Relaxed structures from a DFT study of P on In's site in InP (F-43m)

They can include metastable forms and reference structures, such as a clean host or a free molecule. Learned potentials proposed many of the starting structures, and made any amorphous part.

A periodic cell (In127P129, charge +2), relaxed in r2SCAN:
256
Lattice="-11.8135 11.8135 11.8135 11.8135 -11.8135 11.8135 11.8135 11.8135 -11.8135" pbc="T T T"
In 11.748 8.885 -8.885
In 8.884 11.748 -8.885
P 7.377 7.378 -7.378
P 13.281 7.434 -7.434
P 10.338 10.338 -7.36
P 7.433 13.281 -7.434
In 5.898 5.898 -5.898
In 11.809 5.931 -5.931
In 8.845 8.845 -5.888
In 5.931 11.809 -5.931
P 13.288 4.45 -4.45
P 4.45 13.289 -4.45
P 7.371 4.422 -4.422
P 4.421 7.372 -4.422
P 10.336 7.381 -4.426
P 7.381 10.337 -4.426
In 11.814 2.966 -2.966
In 17.701 2.968 -2.968
In 8.854 5.9 -2.95
In 14.763 5.914 -2.959
In 5.899 8.854 -2.95
In 2.965 11.814 -2.966
In 5.913 14.764 -2.959
In 2.968 17.701 -2.968
In 5.901 2.943 -2.943
In 2.942 5.901 -2.943
In 11.81 8.857 -2.943
In 8.857 11.81 -2.943
P 7.395 1.478 -1.479
P 13.284 1.483 -1.483
P 19.173 1.475 -1.475
P 4.379 4.38 -1.468
P 10.339 4.432 -1.479
P 16.239 4.432 -1.477
P 1.478 7.395 -1.479
P 7.363 7.363 -1.475
P 13.292 7.382 -1.474
P 4.431 10.339 -1.479
P 10.33 10.331 -1.471
P 1.482 13.284 -1.483
P 7.381 13.292 -1.474
P 4.432 16.24 -1.477
P 1.475 19.173 -1.475
P 1.303 1.303 -1.303
P 0 0 0
In 5.941 0 0
In 11.813 0 0
In 17.685 0 0
In 8.871 2.956 0.003
In 14.756 2.956 -0.003
In 0 5.941 0
In 5.882 5.882 0.004
In 11.813 5.907 0
In 8.847 8.848 -0.001
In 2.955 8.871 0.003
In -0.001 11.813 0
In 5.906 11.813 0
In 2.956 14.756 -0.003
In 0 17.686 0
In 2.928 2.929 0.065
P 1.303 -1.303 1.303
P -1.304 1.303 1.303
P 7.395 -1.479 1.478
P 13.284 -1.483 1.483
P 19.173 -1.475 1.475
P 4.454 1.475 1.475
P 10.343 1.483 1.483
P 16.232 1.478 1.478
P 7.387 4.432 1.477
P 13.287 4.432 1.479
P 1.475 4.454 1.475
P -1.479 7.395 1.478
P 4.432 7.387 1.477
P 10.334 7.382 1.474
P 1.482 10.343 1.483
P 7.381 10.335 1.474
P -1.483 13.284 1.483
P 4.431 13.288 1.479
P 1.478 16.232 1.478
P -1.476 19.173 1.475
In 5.901 -2.943 2.943
In 2.928 0.065 2.929
In 0.065 2.929 2.929
In 17.725 2.943 2.943
In -2.943 5.901 2.943
In 11.816 8.857 2.942
In 8.857 11.817 2.942
In 2.942 17.726 2.943
In 11.814 -2.966 2.966
In 17.701 -2.968 2.968
In 8.871 0.003 2.956
In 14.756 -0.003 2.956
In 5.925 2.968 2.968
In 11.812 2.966 2.966
In 2.968 5.926 2.968
In 8.863 5.914 2.959
In 14.772 5.9 2.95
In 0.003 8.871 2.956
In 5.913 8.863 2.959
In -2.966 11.814 2.966
In 2.965 11.812 2.966
In -0.004 14.756 2.956
In 5.899 14.773 2.95
In -2.969 17.701 2.968
P 7.371 -4.422 4.422
P 4.379 -1.468 4.38
P 10.339 -1.479 4.432
P 16.239 -1.477 4.432
P 7.387 1.477 4.432
P 13.287 1.479 4.432
P -1.468 4.38 4.38
P 4.435 4.436 4.435
P 16.255 4.422 4.422
P -4.422 7.372 4.422
P 1.476 7.387 4.432
P 7.391 7.392 4.442
P 13.29 7.381 4.426
P -1.479 10.339 4.432
P 10.335 10.335 4.418
P 1.478 13.288 4.432
P 7.381 13.29 4.426
P -1.477 16.24 4.432
P 4.421 16.255 4.422
P 13.288 -4.45 4.45
P 1.475 1.475 4.454
P 10.338 4.45 4.45
P 4.45 10.338 4.45
P -4.451 13.289 4.45
In 5.898 -5.898 5.898
In 11.809 -5.931 5.931
In 8.854 -2.95 5.9
In 14.763 -2.959 5.914
In 2.942 -2.943 5.901
In -0.001 0 5.941
In 5.882 0.004 5.882
In 11.813 0 5.907
In -2.943 2.943 5.901
In 2.968 2.968 5.926
In 8.863 2.959 5.914
In 14.772 2.95 5.9
In -5.898 5.898 5.898
In 0.004 5.882 5.882
In 5.915 5.915 5.915
In 11.817 5.931 5.931
In -2.951 8.854 5.9
In 2.959 8.863 5.914
In 8.87 8.871 5.912
In -5.932 11.809 5.931
In 0 11.813 5.907
In 5.931 11.818 5.931
In -2.96 14.764 5.914
In 2.95 14.773 5.9
P 7.377 -7.378 7.378
P 13.281 -7.434 7.434
P 4.421 -4.422 7.371
P 10.336 -4.426 7.381
P 1.478 -1.479 7.395
P 7.363 -1.475 7.363
P 13.292 -1.474 7.382
P -1.479 1.478 7.395
P 4.432 1.477 7.387
P 10.334 1.474 7.382
P -4.422 4.422 7.372
P 1.476 4.432 7.387
P 7.391 4.442 7.392
P 13.29 4.426 7.381
P -7.378 7.378 7.378
P -1.476 7.363 7.363
P 4.441 7.392 7.392
P 10.345 7.434 7.434
P -4.427 10.337 7.381
P 1.474 10.335 7.382
P 7.433 10.346 7.434
P -7.434 13.281 7.434
P -1.475 13.292 7.382
P 4.426 13.29 7.381
In 8.845 -5.888 8.845
In 8.847 -0.001 8.848
In -5.888 8.845 8.845
In -0.001 8.848 8.848
In 11.748 -8.885 8.885
In 5.899 -2.95 8.854
In 11.81 -2.943 8.857
In 2.956 0.003 8.871
In 11.816 2.942 8.857
In 0.003 2.956 8.871
In 5.913 2.959 8.863
In -2.951 5.9 8.854
In 2.959 5.914 8.863
In 8.87 5.912 8.871
In 5.912 8.871 8.871
In 11.879 8.885 8.885
In -8.885 11.748 8.885
In -2.943 11.81 8.857
In 2.942 11.817 8.857
In 8.884 11.879 8.885
P 10.338 -7.36 10.338
P 7.381 -4.426 10.337
P 4.431 -1.479 10.339
P 10.33 -1.471 10.331
P 1.482 1.483 10.343
P 7.381 1.474 10.335
P -1.479 4.432 10.339
P 10.335 4.418 10.335
P 4.45 4.45 10.338
P -4.427 7.381 10.337
P 1.474 7.382 10.335
P 7.433 7.434 10.346
P -7.36 10.338 10.338
P -1.471 10.331 10.331
P 4.418 10.335 10.335
P 10.51 10.51 10.51
In 8.884 -8.885 11.748
In -8.885 8.885 11.748
In 5.931 -5.931 11.809
In 2.965 -2.966 11.814
In 8.857 -2.943 11.81
In -0.001 0 11.813
In 5.906 0 11.813
In 8.857 2.942 11.817
In -2.966 2.966 11.814
In 2.965 2.966 11.812
In -5.932 5.931 11.809
In 0 5.907 11.813
In 5.931 5.931 11.818
In -2.943 8.857 11.81
In 2.942 8.857 11.817
In 8.884 8.885 11.879
P 7.433 -7.434 13.281
P 4.45 -4.45 13.289
P 1.482 -1.483 13.284
P 7.381 -1.474 13.292
P -1.483 1.483 13.284
P 4.431 1.479 13.288
P 1.478 4.432 13.288
P 7.381 4.426 13.29
P -4.451 4.45 13.289
P -7.434 7.434 13.281
P -1.475 7.382 13.292
P 4.426 7.381 13.29
In 5.913 -2.959 14.764
In 2.956 -0.003 14.756
In -0.004 2.956 14.756
In 5.899 2.95 14.773
In -2.96 5.914 14.764
In 2.95 5.9 14.773
P 4.432 -1.477 16.24
P 1.478 1.478 16.232
P -1.477 4.432 16.24
P 4.421 4.422 16.255
In 2.968 -2.968 17.701
In 0 0 17.686
In 2.942 2.943 17.726
In -2.969 2.968 17.701
P 1.475 -1.475 19.173
P -1.476 1.475 19.173

A periodic cell (In127P129, charge +1, net moment 1 μB), relaxed in r2SCAN:
256
Lattice="-11.8135 11.8135 11.8135 11.8135 -11.8135 11.8135 11.8135 11.8135 -11.8135" pbc="T T T"
In 11.831 8.857 -8.857
P 7.38 7.381 -7.381
P 13.297 7.38 -7.38
P 10.352 10.33 -7.385
P 7.437 13.277 -7.437
In 5.902 5.902 -5.902
In 11.809 5.904 -5.904
In 8.857 8.857 -5.906
In 5.935 11.812 -5.935
P 7.369 4.422 -4.421
P 13.289 4.429 -4.429
P 4.423 7.374 -4.423
P 10.332 7.381 -4.429
P 7.384 10.335 -4.432
In 11.81 2.953 -2.953
In 17.694 2.97 -2.97
In 8.851 5.903 -2.952
In 14.761 5.91 -2.953
In 5.903 8.857 -2.955
In 11.809 8.859 -2.951
In 2.965 11.817 -2.966
In 8.859 11.811 -2.95
In 5.91 14.766 -2.961
In 2.955 17.72 -2.955
In 5.895 2.942 -2.942
In 2.946 5.899 -2.944
P 7.386 1.475 -1.475
P 13.285 1.475 -1.475
P 19.164 1.486 -1.486
P 4.376 4.376 -1.463
P 10.334 4.431 -1.478
P 16.236 4.434 -1.472
P 1.479 7.392 -1.478
P 7.361 7.364 -1.474
P 13.287 7.385 -1.475
P 4.431 10.339 -1.481
P 10.33 10.331 -1.474
P 1.482 13.288 -1.483
P 7.382 13.291 -1.479
P 4.431 16.243 -1.481
P 1.483 19.198 -1.46
In 5.917 -0.001 0.002
In 11.809 -0.002 0.002
In 17.694 0.004 -0.004
In 2.902 2.905 0.046
In 8.862 2.954 0.003
In 14.757 2.955 0.001
In 5.878 5.878 0.001
In 11.81 5.907 -0.001
In 8.847 8.848 -0.003
In 2.955 8.868 0.002
In 0.002 11.817 0.002
In 5.906 11.814 -0.003
In 2.954 14.765 -0.004
In 0.001 17.709 0.002
P 1.45 -1.451 1.451
P 7.387 -1.478 1.478
P 13.286 -1.48 1.48
P 19.18 -1.471 1.471
P 4.428 1.461 1.484
P 10.339 1.483 1.482
P 16.235 1.478 1.48
P 1.47 4.447 1.471
P 7.38 4.428 1.478
P 13.286 4.433 1.479
P -1.479 7.392 1.48
P 4.429 7.383 1.476
P 10.332 7.382 1.475
P 1.479 10.341 1.48
P 7.38 10.334 1.473
P -1.484 13.288 1.482
P 4.428 13.289 1.474
P 1.477 16.24 1.478
P -1.461 19.198 1.484
In 20.721 -0.046 2.903
In 0.046 2.905 2.903
In 17.727 2.944 2.947
In -2.945 5.899 2.947
In 11.814 8.857 2.946
In 8.858 11.813 2.944
In 5.903 14.766 2.948
In 5.912 -2.955 2.956
In 11.812 -2.959 2.959
In 17.711 -2.961 2.961
In 2.955 -0.018 2.956
In 8.862 0.004 2.954
In 14.758 -0.001 2.956
In 5.907 2.956 2.956
In 11.809 2.966 2.966
In 2.961 5.916 2.961
In 8.858 5.91 2.957
In 14.769 5.902 2.954
In 0.001 8.868 2.956
In 5.91 8.86 2.956
In -2.967 11.817 2.966
In 2.958 11.815 2.959
In -0.005 14.765 2.954
In -2.956 17.72 2.956
In 2.955 17.714 2.956
P 7.387 -4.431 4.431
P 13.291 -4.438 4.438
P 4.433 -1.484 4.434
P 10.337 -1.474 4.429
P 16.243 -1.476 4.43
P 1.483 1.46 4.429
P 7.384 1.481 4.432
P 13.288 1.481 4.432
P -1.464 4.376 4.376
P 4.432 4.432 4.432
P 16.253 4.424 4.424
P -4.424 7.374 4.424
P 1.475 7.383 4.43
P 7.389 7.39 4.44
P 13.289 7.384 4.43
P -1.482 10.339 4.432
P 4.437 10.335 4.438
P 10.335 10.334 4.422
P 1.473 13.289 4.429
P 7.379 13.286 4.423
P -1.482 16.243 4.432
P 4.43 16.24 4.431
P 10.339 4.452 4.45
In 5.901 -5.901 5.901
In 11.812 -5.916 5.916
In 2.955 -2.955 5.913
In 14.766 -2.956 5.911
In 8.86 -2.948 5.904
In 0.001 -0.001 5.918
In 5.908 0.003 5.909
In 11.812 0.003 5.907
In -2.943 2.942 5.896
In 2.955 2.955 5.908
In 8.861 2.962 5.911
In 14.77 2.955 5.904
In -5.903 5.902 5.902
In 0.001 5.878 5.878
In 5.911 5.911 5.912
In 11.814 5.935 5.936
In -2.955 8.856 5.904
In 2.955 8.86 5.911
In 8.869 8.867 5.915
In -5.936 11.812 5.936
In -0.003 11.814 5.907
In 5.915 11.815 5.916
In -2.962 14.765 5.911
In 2.947 14.766 5.904
P 7.378 -7.378 7.379
P 13.283 -7.407 7.407
P 4.43 -4.431 7.387
P 10.34 -4.423 7.38
P 1.477 -1.478 7.387
P 7.384 -1.476 7.384
P 13.292 -1.473 7.381
P -1.476 1.475 7.387
P 4.431 1.481 7.385
P 10.335 1.479 7.383
P 16.263 1.474 7.361
P -4.422 4.422 7.37
P 1.477 4.428 7.381
P 7.391 4.444 7.392
P 13.291 4.433 7.385
P -7.382 7.381 7.381
P -1.475 7.364 7.361
P 4.439 7.39 7.39
P 10.35 7.437 7.438
P -4.433 10.335 7.385
P 1.472 10.334 7.381
P 7.406 10.344 7.407
P -7.438 13.277 7.438
P -1.479 13.291 7.383
P 4.422 13.286 7.38
In 8.843 -5.881 8.844
In -0.004 8.848 8.848
In 11.751 -8.855 8.855
In 5.903 -2.948 8.861
In 11.814 -2.944 8.859
In 2.954 0.004 8.863
In 8.86 0.003 8.86
In 0.002 2.954 8.863
In 5.91 2.962 8.862
In 11.815 2.951 8.859
In -2.953 5.903 8.852
In 2.956 5.91 8.859
In 8.87 5.918 8.871
In -5.907 8.858 8.858
In 5.914 8.867 8.869
In 11.859 8.911 8.908
In -2.951 11.811 8.859
In 2.943 11.812 8.859
In 8.854 11.876 8.855
P 10.327 -7.351 10.328
P 7.379 -4.423 10.341
P 4.428 -1.474 10.338
P 10.338 -1.472 10.338
P 1.482 1.483 10.34
P 7.382 1.479 10.336
P -1.478 4.431 10.335
P 10.338 4.427 10.339
P 4.449 4.452 10.339
P -4.43 7.382 10.333
P 1.474 7.382 10.333
P -1.475 10.331 10.331
P 4.421 10.334 10.335
P 13.086 -10.445 10.445
P 7.437 7.437 10.351
P -7.386 10.33 10.353
P 10.444 10.541 10.445
P 11.77 -11.771 11.771
In 8.854 -8.855 11.751
In 5.915 -5.916 11.813
In 11.809 -5.881 11.81
In 2.958 -2.959 11.813
In 8.858 -2.944 11.815
In 0.002 -0.002 11.81
In 5.906 0.003 11.813
In -2.954 2.953 11.811
In 2.965 2.966 11.81
In 8.859 2.951 11.816
In -5.905 5.905 11.81
In -0.002 5.907 11.811
In 5.935 5.935 11.815
In -8.858 8.857 11.832
In -2.952 8.859 11.81
In 2.945 8.857 11.815
In 8.907 8.91 11.86
P 10.444 -10.445 13.087
P 7.406 -7.407 13.284
P 4.437 -4.438 13.292
P 1.479 -1.48 13.287
P 7.38 -1.473 13.293
P -1.476 1.475 13.286
P 4.431 1.481 13.288
P -4.43 4.429 13.29
P 1.479 4.433 13.286
P 7.384 4.432 13.292
P -7.381 7.38 13.298
P -1.476 7.385 13.288
P 4.429 7.384 13.289
In 5.91 -2.956 14.767
In 2.955 -0.001 14.759
In 0 2.955 14.758
In 5.903 2.955 14.771
In -2.954 5.91 14.761
In 2.953 5.902 14.77
P 4.429 -1.476 16.244
P 1.479 1.478 16.235
P -1.473 4.434 16.236
P 7.36 1.474 16.264
P 4.423 4.424 16.253
In 2.96 -2.961 17.712
In -0.005 0.004 17.695
In 2.946 2.944 17.728
In -2.971 2.97 17.695
P 1.47 -1.47 19.181
P -1.487 1.486 19.164
In 2.902 -0.046 20.722

A periodic cell (In127P129), relaxed in r2SCAN:
256
Lattice="-11.8135 11.8135 11.8135 11.8135 -11.8135 11.8135 11.8135 11.8135 -11.8135" pbc="T T T"
P 11.046 11.047 -11.047
P 13.118 10.416 -10.415
P 10.415 13.119 -10.415
In 11.795 8.834 -8.834
In 8.834 11.795 -8.834
P 7.382 7.382 -7.382
P 13.293 7.372 -7.372
P 10.326 10.326 -7.361
P 7.371 13.294 -7.372
In 5.906 5.907 -5.906
In 11.81 5.898 -5.898
In 8.851 8.851 -5.889
In 5.897 11.81 -5.898
In 11.801 11.802 -5.893
P 7.392 4.435 -4.435
P 13.295 4.426 -4.426
P 4.434 7.392 -4.435
P 10.339 7.38 -4.421
P 7.38 10.34 -4.422
P 4.425 13.295 -4.426
In 5.907 2.964 -2.963
In 11.81 2.952 -2.952
In 17.716 2.96 -2.96
In 2.963 5.907 -2.963
In 14.769 5.911 -2.954
In 2.952 11.811 -2.952
In 5.911 14.77 -2.954
In 2.959 17.717 -2.96
In 8.859 5.906 -2.948
In 5.905 8.86 -2.948
In 11.816 8.86 -2.948
In 8.859 11.817 -2.948
P 7.379 1.48 -1.48
P 13.287 1.476 -1.476
P 19.18 1.472 -1.471
P 4.435 4.436 -1.485
P 10.336 4.429 -1.473
P 16.245 4.43 -1.475
P 1.479 7.38 -1.48
P 7.383 7.384 -1.473
P 13.293 7.382 -1.472
P 4.428 10.337 -1.473
P 10.337 10.338 -1.474
P 1.475 13.288 -1.476
P 7.381 13.293 -1.472
P 4.43 16.246 -1.475
P 1.471 19.18 -1.471
P 1.33 1.331 -1.33
In 2.894 2.895 -0.131
In 5.898 0.002 -0.002
In 11.808 0 0
In 17.706 -0.012 0.012
In 8.855 2.953 0.001
In 14.761 2.956 0
In 0.002 5.899 -0.002
In 5.902 5.903 -0.001
In 11.811 5.907 0.003
In 2.952 8.856 0.001
In 8.86 8.86 0.002
In -0.001 11.809 0
In 5.906 11.812 0.003
In 2.956 14.762 0
In -0.012 17.707 0.012
P 4.416 1.511 1.432
P 1.51 4.416 1.432
P 7.382 -1.471 1.472
P 13.287 -1.476 1.476
P 19.174 -1.487 1.487
P 10.337 1.484 1.482
P 16.238 1.48 1.477
P 7.385 4.435 1.481
P 13.289 4.434 1.482
P -1.472 7.383 1.472
P 4.435 7.386 1.481
P 10.337 7.385 1.48
P 1.483 10.338 1.482
P 7.385 10.338 1.48
P -1.476 13.288 1.476
P 4.433 13.289 1.482
P 1.48 16.239 1.477
P -1.488 19.175 1.487
In 5.891 -2.939 2.94
In 2.912 0.069 2.889
In 0.069 2.912 2.889
In 5.895 2.953 2.939
In 17.726 2.951 2.946
In -2.94 5.891 2.94
In 2.952 5.895 2.939
In 2.95 17.727 2.946
In 11.811 -2.953 2.954
In 17.702 -2.962 2.962
In 8.858 0.003 2.952
In 14.761 0.003 2.954
In 11.809 2.967 2.965
In 8.86 5.912 2.961
In 14.767 5.911 2.959
In 0.002 8.858 2.952
In 5.911 8.861 2.961
In 11.816 8.862 2.956
In -2.954 11.812 2.954
In 2.966 11.809 2.965
In 8.862 11.816 2.956
In 0.002 14.761 2.954
In 5.91 14.767 2.959
In -2.963 17.703 2.962
P 7.367 -4.419 4.42
P 13.286 -4.429 4.43
P 4.37 -1.459 4.371
P 10.333 -1.476 4.428
P 16.235 -1.473 4.433
P 1.471 1.472 4.447
P 7.374 1.48 4.422
P 13.285 1.48 4.432
P -1.459 4.371 4.371
P 4.432 4.432 4.429
P 16.25 4.43 4.424
P -4.42 7.368 4.42
P 1.479 7.374 4.422
P 7.394 7.394 4.446
P 13.292 7.392 4.44
P -1.476 10.334 4.428
P 10.342 10.342 4.431
P -4.43 13.286 4.43
P 1.479 13.286 4.432
P 7.392 13.293 4.44
P -1.474 16.235 4.433
P 4.429 16.25 4.424
P 10.339 4.451 4.452
P 4.45 10.34 4.452
In 5.907 -5.904 5.904
In 11.815 -5.911 5.911
In 8.852 -2.953 5.902
In 14.761 -2.954 5.908
In 2.95 -2.946 5.901
In 5.875 -0.002 5.873
In 11.81 -0.002 5.907
In -2.947 2.951 5.901
In 2.959 2.96 5.91
In 8.854 2.954 5.903
In 14.767 2.956 5.903
In -5.905 5.907 5.904
In -0.002 5.876 5.873
In 5.909 5.909 5.906
In 11.811 5.941 5.938
In -2.953 8.853 5.902
In 2.953 8.855 5.903
In 8.874 8.874 5.922
In -5.911 11.815 5.911
In -0.002 11.811 5.907
In 5.94 11.812 5.938
In -2.954 14.762 5.908
In 2.956 14.768 5.903
P 7.385 -7.381 7.382
P 13.299 -7.378 7.378
P 4.429 -4.424 7.377
P 10.332 -4.428 7.379
P 1.48 -1.477 7.389
P 7.361 -1.474 7.363
P 13.286 -1.476 7.385
P -1.477 1.48 7.389
P 4.43 1.475 7.381
P 10.331 1.476 7.38
P -4.424 4.43 7.377
P 1.475 4.43 7.381
P 7.389 4.437 7.384
P 13.288 4.432 7.384
P -7.382 7.385 7.382
P -1.475 7.362 7.363
P 4.436 7.39 7.384
P 10.354 7.443 7.443
P -4.429 10.333 7.379
P 1.475 10.332 7.38
P 7.442 10.355 7.443
P -7.378 13.299 7.378
P -1.477 13.287 7.385
P 4.432 13.289 7.384
In 8.848 -0.004 8.847
In -0.005 8.849 8.847
In 11.944 -8.919 8.919
In 8.875 -5.918 8.861
In 5.91 -2.959 8.86
In 11.812 -2.958 8.861
In 2.956 0 8.865
In 11.813 2.948 8.857
In 0 2.956 8.865
In 5.911 2.954 8.857
In -2.959 5.911 8.86
In 2.954 5.911 8.857
In 8.867 5.913 8.863
In -5.919 8.875 8.861
In 5.913 8.868 8.863
In 11.882 8.925 8.901
In -2.958 11.813 8.861
In 2.948 11.814 8.857
In -8.92 11.945 8.919
In 8.924 11.883 8.901
P 10.381 -7.397 10.303
P 7.392 -4.439 10.334
P 4.433 -1.482 10.338
P 10.331 -1.476 10.33
P 1.475 1.476 10.339
P 7.381 1.473 10.334
P -1.482 4.434 10.338
P 4.425 4.426 10.332
P 10.336 4.425 10.334
P -4.44 7.392 10.334
P 1.472 7.382 10.334
P 7.371 7.372 10.334
P -1.476 10.332 10.33
P 4.424 10.337 10.334
P -7.398 10.382 10.303
P 10.415 10.416 10.509
In 8.924 -8.901 11.745
In -8.902 8.925 11.745
In 5.94 -5.938 11.816
In 2.966 -2.964 11.818
In 8.862 -2.955 11.811
In -0.001 0 11.818
In 5.906 -0.002 11.815
In 8.859 2.948 11.811
In -2.965 2.967 11.818
In 2.952 2.952 11.816
In -5.938 5.941 11.816
In -0.003 5.907 11.815
In 5.897 5.898 11.817
In 8.834 8.834 11.832
In -2.956 8.862 11.811
In 2.947 8.86 11.811
P 7.442 -7.443 13.273
P 4.45 -4.452 13.288
P 1.483 -1.482 13.289
P 7.385 -1.48 13.289
P -1.482 1.484 13.289
P 4.428 1.473 13.29
P 1.473 4.429 13.29
P 7.38 4.422 13.287
P -4.453 4.451 13.288
P -7.443 7.443 13.273
P -1.481 7.385 13.289
P 4.421 7.38 13.287
In 5.911 -2.96 14.767
In 2.952 0 14.772
In 5.905 2.948 14.767
In -0.001 2.953 14.772
In -2.961 5.912 14.766
In 2.948 5.906 14.767
P 4.435 -1.481 16.242
P 1.479 1.48 16.247
P -1.481 4.435 16.242
P 4.434 4.435 16.235
In 2.952 -2.938 17.732
In 0.002 0.002 17.728
In -2.939 2.953 17.732
In 2.963 2.964 17.72
P 1.51 -1.432 19.211
P -1.432 1.511 19.211
